Relaxed surfaces of ScMgCsSe2S (P21/m)

Miller indices refer to the conventional cell with roughly a = 10.8 Å, b = 4.0 Å, c = 9.3 Å, beta = 120.9°. A slab's termination, or an adsorbate's site, needn't be the most stable one. Unless it was free, the lattice is the bulk crystal's, which may come from another functional.

A (001) slab (4 Cs, 4 Mg, 4 S, 4 Sc and 8 Se atoms), relaxed in r2SCAN+rVV10 with the first 8 atoms held:
24
Lattice="4.0672 0 0 0 10.6481 0 0 0 31.8714" pbc="T T F"
S 1.017 0.635 13.01
Se 3.05 3.815 13.287
Se 1.017 7.171 13.929
Cs 3.05 9.72 15.705
Cs 1.017 4.392 16.167
Se 3.05 6.941 17.942
Se 1.017 10.297 18.584
S 3.05 2.829 18.861
Cs 1.017 10.364 8.536
Se 3.05 2.242 9.924
Se 1.017 5.626 10.59
S 3.05 8.839 10.879
Sc 1.017 3.241 11.547
Mg 3.05 0.553 11.766
Mg 1.017 8.937 12.205
Sc 3.05 6.237 12.269
Sc 1.017 7.875 19.603
Mg 3.05 5.175 19.666
Mg 1.017 2.912 20.105
Sc 3.05 0.224 20.324
S 1.017 5.274 20.993
Se 3.05 8.486 21.281
Se 1.017 1.222 21.947
Cs 3.05 3.749 23.335

A (001) slab (4 Cs, 4 Mg, 4 S, 4 Sc and 8 Se atoms), relaxed in r2SCAN+rVV10 with the first 12 atoms held:
24
Lattice="4.0672 0 0 0 10.6481 0 0 0 32.7958" pbc="T T F"
Mg 1.017 8.93 12.638
Sc 3.05 6.249 12.763
S 1.017 0.635 13.472
Se 3.05 3.815 13.749
Se 1.017 7.171 14.391
Cs 3.05 9.72 16.167
Cs 1.017 4.392 16.629
Se 3.05 6.941 18.404
Se 1.017 10.297 19.046
S 3.05 2.829 19.323
Sc 1.017 7.863 20.032
Mg 3.05 5.182 20.158
Cs 3.05 5.031 8.549
Se 3.05 2.26 10.427
Se 1.017 5.55 11.089
S 3.05 8.68 11.381
Mg 3.05 0.406 12.081
Sc 1.017 3.08 12.105
Sc 3.05 0.384 20.69
Mg 1.017 3.059 20.715
S 1.017 5.432 21.415
Se 3.05 8.562 21.707
Se 1.017 1.204 22.369
Cs 1.017 9.081 24.247

A (100) slab (4 Cs, 4 Mg, 4 S, 4 Sc and 8 Se atoms), relaxed in r2SCAN+rVV10 with the first 11 atoms held:
24
Lattice="4.0672 0 0 0 9.2605 0 0 0 33.6118" pbc="T T F"
Sc 3.05 4.941 12.687
Se 1.017 6.812 12.72
Se 3.05 0.891 14.956
Sc 1.017 2.762 14.989
Se 3.05 4.554 15.284
Cs 1.017 7.328 16.25
Mg 3.05 1.508 17.362
S 1.017 2.7 17.883
S 3.05 8.855 18.965
Mg 1.017 0.786 19.486
Cs 3.05 4.227 20.598
Mg 3.05 6.868 8.303
S 1.017 7.989 8.594
S 3.05 4.959 9.779
Mg 1.017 6.116 10.322
Cs 3.05 0.389 11.405
Se 1.017 3.151 12.398
Se 1.017 7.006 21.513
Se 1.017 1.408 21.879
Sc 3.05 8.801 21.884
Sc 1.017 6.551 24.06
Se 3.05 4.866 24.368
Se 3.05 8.423 24.476
Cs 1.017 2.091 25.225

A (10-2) slab (6 Cs, 6 Mg, 6 S, 6 Sc and 12 Se atoms), relaxed in r2SCAN+rVV10:
36
Lattice="4.0672 0 0 0 18.4099 0 0 0 32.9429" pbc="T T F"
Cs 3.05 11.663 8.885
Se 3.05 8.115 9.118
Mg 3.05 5.765 9.837
S 1.017 5.201 10.862
Sc 1.017 8.027 11.012
Se 1.017 10.636 11.241
S 3.05 13.422 12.476
Se 3.05 7.92 12.842
Cs 3.05 3.064 13.025
Sc 3.05 10.585 13.053
Se 3.05 17.978 13.521
Mg 1.017 13.188 13.728
Mg 3.05 15.514 13.941
Se 1.017 10.882 14.83
S 1.017 15.111 15.276
Sc 1.017 17.98 15.363
Se 1.017 2.206 15.734
Cs 1.017 7.246 15.709
Cs 3.05 12.731 17.233
Se 3.05 17.771 17.209
Sc 3.05 1.996 17.579
S 3.05 4.866 17.667
Se 3.05 9.095 18.113
Mg 1.017 4.462 19.002
Mg 3.05 6.789 19.215
Se 1.017 1.999 19.422
Sc 1.017 9.392 19.89
Cs 1.017 16.912 19.918
Se 1.017 12.057 20.101
S 1.017 6.555 20.467
Se 3.05 9.341 21.702
Sc 3.05 11.95 21.931
S 3.05 14.776 22.081
Mg 1.017 14.212 23.106
Se 1.017 11.862 23.825
Cs 1.017 8.314 24.057

A (011) slab (6 Cs, 6 Mg, 6 S, 6 Sc and 12 Se atoms), relaxed in r2SCAN+rVV10:
36
Lattice="10.1144 0 0 -4.9523 9.4263 0 0 0 26.6558" pbc="T T F"
Se 2.512 7.28 8.153
Cs -0.723 5.872 8.573
S 6.777 2.667 8.831
Mg 5.337 4.612 8.866
Sc 6.823 0.088 9.045
Se 5.936 6.794 9.737
Se -0.548 9.182 9.832
S 3.324 3.92 10.043
Mg 4.976 2.126 10.426
Cs 1.147 0.819 10.555
Sc 3.389 6.674 10.633
Se 2.958 9.253 11.328
Se 0.856 6.146 11.78
Cs -2.515 4.97 12.289
Sc 0.429 8.683 12.371
Mg 3.6 3.855 12.482
S 5.345 2.109 12.837
Se 4.208 6.135 13.282
Se -2.062 8.421 13.374
S 1.754 3.021 13.818
Mg 3.499 1.275 14.174
Sc 1.718 5.873 14.284
Cs 9.613 0.16 14.367
Se 1.291 8.411 14.876
Se -0.811 5.303 15.328
Sc -1.243 7.882 16.023
Cs 5.951 4.311 16.101
Mg 2.123 3.004 16.23
S 3.775 1.21 16.613
Se 2.695 5.375 16.824
Se -3.79 7.763 16.919
Sc 0.276 5.042 17.611
Mg 1.762 0.518 17.79
S 0.322 2.463 17.824
Cs 2.869 8.684 18.083
Se -0.365 7.277 18.503

A (100) slab (4 Cs, 4 Mg, 4 S, 4 Sc and 8 Se atoms), relaxed in r2SCAN+rVV10:
24
Lattice="4.0672 0 0 0 9.2605 0 0 0 32.4879" pbc="T T F"
Se 3.05 6.649 8.128
Se 3.05 0.912 8.536
Sc 1.017 8.517 8.623
Cs 1.017 3.724 9.063
Mg 3.05 6.892 10.593
S 1.017 8.102 11.213
S 3.05 4.948 12.131
Mg 1.017 6.091 12.718
Cs 3.05 0.395 13.806
Se 1.017 3.154 14.796
Sc 3.05 4.941 15.107
Se 1.017 6.798 15.107
Se 3.05 0.905 17.381
Sc 1.017 2.763 17.381
Se 3.05 4.549 17.692
Cs 1.017 7.308 18.682
Mg 3.05 1.612 19.769
S 1.017 2.755 20.356
S 3.05 8.862 21.275
Mg 1.017 0.811 21.895
Cs 3.05 3.979 23.425
Sc 3.05 8.447 23.865
Se 1.017 6.792 23.952
Se 1.017 1.054 24.36

A (001) slab (6 Cs, 6 Mg, 6 S, 6 Sc and 12 Se atoms), relaxed in r2SCAN+rVV10 with the first 14 atoms held:
36
Lattice="4.0672 0 0 0 10.6481 0 0 0 39.8481" pbc="T T F"
Cs 3.05 9.72 15.705
Cs 1.017 4.392 16.167
Se 3.05 6.941 17.942
Se 1.017 10.297 18.584
S 3.05 2.829 18.861
Sc 1.017 7.863 19.57
Mg 3.05 5.182 19.696
Mg 1.017 2.986 20.153
Sc 3.05 0.305 20.278
S 1.017 5.339 20.987
Se 3.05 8.519 21.264
Se 1.017 1.227 21.906
Cs 3.05 3.776 23.681
Cs 1.017 9.096 24.144
Cs 1.017 10.383 8.711
Se 3.05 2.386 9.914
Se 1.017 6.076 10.39
S 3.05 9.234 11.168
Sc 1.017 3.693 11.275
Mg 3.05 1.093 12.115
Sc 3.05 6.638 12.15
Mg 1.017 9.336 12.478
Se 3.05 4.12 13.028
S 1.017 0.942 13.39
Se 1.017 7.295 13.901
Se 3.05 0.873 25.947
S 3.05 7.226 26.458
Se 1.017 4.049 26.82
Mg 3.05 9.481 27.371
Sc 1.017 1.53 27.698
Mg 1.017 7.075 27.733
Sc 3.05 4.475 28.574
S 1.017 9.582 28.681
Se 3.05 2.092 29.458
Se 1.017 5.782 29.934
Cs 3.05 8.433 31.138

A (001) slab (6 Cs, 6 Mg, 6 S, 6 Sc and 12 Se atoms), relaxed in r2SCAN+rVV10 with the first 14 atoms held:
36
Lattice="4.0672 0 0 0 10.6481 0 0 0 40.7726" pbc="T T F"
Cs 3.05 9.72 16.167
Cs 1.017 4.392 16.629
Se 3.05 6.941 18.404
Se 1.017 10.297 19.046
S 3.05 2.829 19.323
Sc 1.017 7.863 20.032
Mg 3.05 5.182 20.158
Mg 1.017 2.986 20.615
Sc 3.05 0.305 20.74
S 1.017 5.339 21.449
Se 3.05 8.519 21.726
Se 1.017 1.227 22.368
Cs 3.05 3.776 24.144
Cs 1.017 9.096 24.606
Cs 3.05 5.386 8.74
Se 3.05 2.284 10.36
S 3.05 8.427 11.181
Se 1.017 5.412 11.306
Mg 3.05 0.193 11.728
Sc 1.017 2.887 12.118
Mg 1.017 8.66 12.438
Sc 3.05 6.05 12.974
S 1.017 0.407 13.123
Se 3.05 3.589 13.857
Se 1.017 7.141 14.454
Se 3.05 1.027 26.318
Se 1.017 4.579 26.916
S 3.05 7.762 27.65
Sc 1.017 2.118 27.798
Mg 3.05 10.157 28.335
Sc 3.05 5.282 28.655
Mg 1.017 7.975 29.045
Se 3.05 2.756 29.467
S 1.017 10.39 29.592
Se 1.017 5.884 30.413
Cs 1.017 2.783 32.032
